Relaxed structures: Fe(110) on TaN(10−11) (ε-TaN structure)

The metal film is strained to fit the substrate, and the learned potential PET-MAD placed it. DFT then relaxed the substrate's upper half and the film's two nearest planes, with the rest of the film rigid.

The substrate's slab alone (24 N and 24 Ta atoms), relaxed in r2SCAN+rVV10:
48
Lattice="-3.6825 -4.6691 0 8.2105 -4.6691 0 0 0 27.188" pbc="T T F"
N 4.383 -7.619 5.5
N 2.119 -2.95 5.5
Ta 2.498 -7.481 6.058
Ta 0.234 -2.812 6.058
N -1.403 -4.224 6.328
N 4.543 -4.224 6.328
Ta -0.659 -6.09 6.385
Ta 5.288 -6.09 6.385
Ta -3.467 -4.6 6.712
Ta 2.479 -4.6 6.712
N 1.165 -6.317 7.314
N -1.099 -1.648 7.314
N 3.079 -8.29 7.854
N 0.815 -3.621 7.854
Ta -1.283 -3.505 8.383
Ta 4.664 -3.505 8.383
Ta 3.958 -6.717 8.793
N -2.885 -4.896 8.791
N 3.061 -4.896 8.791
Ta 1.694 -2.048 8.793
Ta 0.986 -5.292 9.193
Ta 6.933 -5.292 9.193
N 5.734 -7.003 9.752
N 3.47 -2.334 9.752
N -0.616 -4.315 10.275
N 5.33 -4.315 10.275
Ta -2.702 -4.198 10.835
Ta 3.245 -4.198 10.835
Ta 2.523 -7.414 11.234
N 1.648 -5.582 11.237
Ta 0.259 -2.745 11.234
N -0.616 -0.912 11.237
Ta -0.436 -5.978 11.644
Ta 5.511 -5.978 11.644
N 4.304 -7.697 12.174
N 2.04 -3.028 12.174
N -2.008 -4.974 12.714
N 3.939 -4.974 12.714
Ta 1.777 -4.943 13.316
Ta 7.724 -4.943 13.316
Ta -1.057 -3.401 13.642
Ta 4.89 -3.401 13.642
N 0.204 -6.329 13.7
N 6.15 -6.329 13.7
Ta 4.028 -6.741 13.97
Ta 1.764 -2.072 13.97
N 2.969 -8.306 14.527
N 0.705 -3.637 14.527

The strained film alone (40 Fe atoms), relaxed in r2SCAN+rVV10:
40
Lattice="-3.6825 -4.6691 0 8.2105 -4.6691 0 0 0 27.188" pbc="T T F"
Fe 2.241 -7.405 16.578
Fe 4.62 -7.405 16.578
Fe -1.864 -5.07 16.578
Fe 0.514 -5.07 16.578
Fe 2.893 -5.07 16.578
Fe 5.271 -5.07 16.578
Fe 7.65 -5.07 16.578
Fe -1.212 -2.736 16.578
Fe 1.166 -2.736 16.578
Fe 3.545 -2.736 16.578
Fe 1.378 -6.238 18.59
Fe 3.756 -6.238 18.59
Fe 6.135 -6.238 18.59
Fe -2.728 -3.903 18.59
Fe -0.349 -3.903 18.59
Fe 2.029 -3.903 18.59
Fe 4.408 -3.903 18.59
Fe 6.787 -3.903 18.59
Fe 0.303 -1.569 18.59
Fe 2.681 -1.569 18.59
Fe 2.24 -7.406 20.63
Fe 4.619 -7.406 20.63
Fe -1.865 -5.071 20.63
Fe 0.514 -5.071 20.63
Fe 2.892 -5.071 20.63
Fe 5.271 -5.071 20.63
Fe 7.649 -5.071 20.63
Fe -1.213 -2.737 20.63
Fe 1.166 -2.737 20.63
Fe 3.544 -2.737 20.63
Fe 1.377 -6.238 22.649
Fe 3.756 -6.239 22.649
Fe 6.134 -6.238 22.649
Fe -2.728 -3.904 22.649
Fe -0.35 -3.904 22.649
Fe 2.029 -3.904 22.649
Fe 4.408 -3.904 22.649
Fe 6.786 -3.904 22.649
Fe 0.302 -1.569 22.649
Fe 2.681 -1.569 22.649
